Relaxed structures from a DFT study of SiMe4 adsorbed on Si(110), with one H on each top Si atom

They can include metastable forms and reference structures, such as a clean host or a free molecule. Learned potentials proposed many of the starting structures, and made any amorphous part.

A slab (C4H36Si61), relaxed in r2SCAN+rVV10 with the first 24 atoms held:
101
Lattice="11.531 0 0 0 10.8715 0 0 0 31" pbc="T T F"
H 0 0.874 5
H 3.844 0.874 5
H 7.687 0.874 5
H 1.922 3.203 5
H 5.766 3.203 5
H 9.609 3.203 5
H 0 6.309 5
H 3.844 6.309 5
H 7.687 6.309 5
H 1.922 8.639 5
H 5.766 8.639 5
H 9.609 8.639 5
Si 0 0 6.214
Si 3.844 0 6.214
Si 7.687 0 6.214
Si 1.922 4.077 6.214
Si 5.766 4.077 6.214
Si 9.609 4.077 6.214
Si 0 5.436 6.214
Si 3.844 5.436 6.214
Si 7.687 5.436 6.214
Si 1.922 9.513 6.214
Si 5.766 9.513 6.214
Si 9.609 9.513 6.214
Si 0 1.359 8.13
Si 3.844 1.361 8.124
Si 7.688 1.359 8.129
Si 1.922 2.719 8.128
Si 5.766 2.719 8.128
Si 9.61 2.718 8.13
Si 0 6.795 8.128
Si 3.844 6.795 8.13
Si 7.688 6.795 8.129
Si 1.922 8.153 8.129
Si 5.766 8.153 8.129
Si 9.61 8.154 8.129
Si 1.922 4.08 10.046
Si 5.767 4.08 10.046
Si 9.61 4.079 10.049
Si 0 5.438 10.048
Si 7.688 5.439 10.049
Si 1.923 9.51 10.049
Si 5.766 9.51 10.05
Si 9.61 9.511 10.049
Si 0.001 10.869 10.049
Si 3.844 10.869 10.037
Si 7.688 10.869 10.047
Si 3.845 5.438 10.053
Si 3.844 1.361 11.946
Si 0.001 1.357 11.968
Si 7.689 1.357 11.965
Si 1.921 2.718 11.961
Si 5.768 2.717 11.961
Si 9.61 2.718 11.967
Si 0.002 6.797 11.97
Si 3.845 6.789 11.981
Si 7.687 6.797 11.971
Si 1.925 8.155 11.974
Si 5.764 8.157 11.977
Si 9.61 8.155 11.97
Si 3.844 0.004 13.857
Si 1.918 4.076 13.877
Si 5.771 4.074 13.878
Si 9.61 4.084 13.878
Si 0.001 5.426 13.877
Si 3.845 5.413 13.893
Si 7.687 5.425 13.878
Si 1.925 9.528 13.883
Si 5.766 9.532 13.886
Si 9.611 9.523 13.881
Si 0.001 10.867 13.883
Si 7.692 10.869 13.881
H 3.839 0.919 15.037
H -0.001 0.873 15.094
H 7.701 0.88 15.087
H 1.896 3.189 15.081
H 5.792 3.188 15.082
H 9.61 3.212 15.092
H 0.005 6.297 15.093
H 3.845 6.284 15.107
H 7.683 6.296 15.094
H 9.609 8.649 15.095
H 1.937 8.658 15.099
H 5.754 8.662 15.101
H 5.555 0.455 16.626
H 3.815 3.014 16.642
H 2.348 0.297 16.795
C 5.548 0.452 17.718
C 3.872 3.011 17.733
C 2.48 0.29 17.88
H 4.741 3.61 18.019
H 5.633 10.285 18.048
H 6.445 0.98 18.052
H 2.98 3.517 18.111
H 2.546 10.118 18.198
H 1.575 0.714 18.322
Si 3.998 1.262 18.394
C 4.096 1.304 20.264
H 4.97 1.866 20.603
H 4.171 0.296 20.679
H 3.211 1.775 20.698

A slab (C4H36Si61), relaxed in r2SCAN+rVV10 with the first 24 atoms held:
101
Lattice="11.531 0 0 0 10.8715 0 0 0 31" pbc="T T F"
H 0 0.874 5
H 3.844 0.874 5
H 7.687 0.874 5
H 1.922 3.203 5
H 5.766 3.203 5
H 9.609 3.203 5
H 0 6.309 5
H 3.844 6.309 5
H 7.687 6.309 5
H 1.922 8.639 5
H 5.766 8.639 5
H 9.609 8.639 5
Si 0 0 6.214
Si 3.844 0 6.214
Si 7.687 0 6.214
Si 1.922 4.077 6.214
Si 5.766 4.077 6.214
Si 9.609 4.077 6.214
Si 0 5.436 6.214
Si 3.844 5.436 6.214
Si 7.687 5.436 6.214
Si 1.922 9.513 6.214
Si 5.766 9.513 6.214
Si 9.609 9.513 6.214
Si 0 1.36 8.125
Si 3.844 1.359 8.13
Si 7.688 1.358 8.13
Si 1.922 2.718 8.128
Si 5.766 2.718 8.13
Si 9.609 2.718 8.128
Si 0 6.795 8.131
Si 3.845 6.795 8.128
Si 7.687 6.795 8.128
Si 1.922 8.153 8.129
Si 5.766 8.154 8.128
Si 9.609 8.153 8.129
Si 1.923 4.08 10.045
Si 5.766 4.079 10.049
Si 9.609 4.08 10.045
Si 3.845 5.438 10.048
Si 7.687 5.439 10.049
Si 5.766 9.511 10.048
Si 0 10.868 10.038
Si 3.843 10.869 10.048
Si 7.688 10.869 10.048
Si 0 5.438 10.053
Si 1.921 9.509 10.051
Si 9.61 9.509 10.051
Si 0 1.362 11.947
Si 3.845 1.358 11.966
Si 7.687 1.357 11.966
Si 1.924 2.718 11.959
Si 5.766 2.718 11.967
Si 9.608 2.717 11.96
Si 0 6.785 11.984
Si 3.844 6.796 11.97
Si 7.689 6.797 11.971
Si 1.919 8.153 11.976
Si 5.766 8.155 11.97
Si 9.613 8.154 11.977
Si 0.002 0.003 13.857
Si 1.929 4.073 13.876
Si 5.766 4.084 13.879
Si 9.602 4.072 13.877
Si 0 5.408 13.896
Si 3.844 5.425 13.877
Si 7.688 5.425 13.878
Si 1.921 9.528 13.884
Si 5.766 9.523 13.881
Si 9.612 9.531 13.886
Si 3.845 10.868 13.882
Si 7.686 10.868 13.882
H 0.006 0.914 15.042
H 3.848 0.873 15.092
H 7.682 0.876 15.092
H 1.957 3.182 15.076
H 5.766 3.211 15.093
H 9.574 3.181 15.077
H 0 6.28 15.111
H 3.839 6.296 15.093
H 7.693 6.295 15.094
H 5.766 8.649 15.094
H 1.909 8.662 15.102
H 9.623 8.663 15.104
H 0.006 3.279 16.56
H 1.608 0.642 16.787
H 9.94 0.633 16.75
C 11.523 3.336 17.651
C 9.986 0.7 17.84
C 1.53 0.699 17.876
H 10.634 3.901 17.94
H 0.869 3.909 17.962
H 2.43 1.199 18.242
H 9.077 1.206 18.175
H 9.962 10.553 18.236
H 1.538 10.549 18.263
Si 11.517 1.621 18.406
C 11.496 1.761 20.274
H 0.843 2.296 20.642
H 10.611 2.3 20.62
H 11.487 0.776 20.746

A slab (C4H36Si61), relaxed in r2SCAN+rVV10 with the first 24 atoms held:
101
Lattice="11.531 0 0 0 10.8715 0 0 0 31" pbc="T T F"
H 0 0.874 5
H 3.844 0.874 5
H 7.687 0.874 5
H 1.922 3.203 5
H 5.766 3.203 5
H 9.609 3.203 5
H 0 6.309 5
H 3.844 6.309 5
H 7.687 6.309 5
H 1.922 8.639 5
H 5.766 8.639 5
H 9.609 8.639 5
Si 0 0 6.214
Si 3.844 0 6.214
Si 7.687 0 6.214
Si 1.922 4.077 6.214
Si 5.766 4.077 6.214
Si 9.609 4.077 6.214
Si 0 5.436 6.214
Si 3.844 5.436 6.214
Si 7.687 5.436 6.214
Si 1.922 9.513 6.214
Si 5.766 9.513 6.214
Si 9.609 9.513 6.214
Si 0 1.359 8.129
Si 3.844 1.359 8.129
Si 7.688 1.359 8.129
Si 1.922 2.718 8.129
Si 5.766 2.717 8.127
Si 9.61 2.718 8.129
Si 0 6.795 8.129
Si 3.844 6.796 8.128
Si 7.688 6.796 8.127
Si 1.922 8.154 8.129
Si 5.766 8.154 8.129
Si 9.61 8.154 8.129
Si 0 0 10.048
Si 3.844 0 10.049
Si 7.687 0 10.049
Si 1.922 4.078 10.048
Si 5.766 4.079 10.042
Si 9.61 4.078 10.048
Si 0 5.437 10.049
Si 3.843 5.437 10.046
Si 7.688 5.436 10.045
Si 1.922 9.513 10.049
Si 5.766 9.512 10.049
Si 9.609 9.513 10.049
Si 0 1.358 11.968
Si 3.845 1.362 11.968
Si 7.687 1.362 11.968
Si 1.921 2.718 11.968
Si 5.766 2.723 11.96
Si 9.61 2.718 11.967
Si 0 6.795 11.971
Si 3.844 6.794 11.967
Si 7.688 6.794 11.966
Si 1.923 8.154 11.97
Si 5.766 8.154 11.97
Si 9.609 8.154 11.97
Si 1.921 4.081 13.881
Si 5.766 4.088 13.872
Si 9.611 4.081 13.881
Si 0 5.426 13.882
Si 3.84 5.427 13.878
Si 7.693 5.427 13.877
Si 1.924 9.523 13.88
Si 5.766 9.523 13.88
Si 9.607 9.523 13.88
Si 0 10.863 13.88
Si 3.845 10.867 13.88
Si 7.686 10.868 13.88
H 0 0.867 15.092
H 3.846 0.87 15.094
H 7.686 0.871 15.094
H 1.923 3.207 15.094
H 5.766 3.188 15.064
H 9.61 3.205 15.092
H 0 6.299 15.096
H 3.829 6.308 15.086
H 7.704 6.311 15.082
H 1.926 8.65 15.094
H 9.605 8.65 15.094
H 5.766 8.652 15.094
H 5.764 6.674 16.555
H 7.389 3.995 16.728
H 4.242 3.985 16.836
C 5.815 6.735 17.645
C 7.395 4.12 17.813
C 4.325 4.08 17.922
H 6.704 7.318 17.899
H 4.94 7.298 17.982
H 8.306 4.663 18.077
H 4.327 3.071 18.34
H 7.464 3.123 18.256
H 3.424 4.585 18.278
Si 5.867 5.027 18.411
C 5.934 5.181 20.276
H 6.821 5.733 20.596
H 5.059 5.71 20.662
H 5.965 4.2 20.755
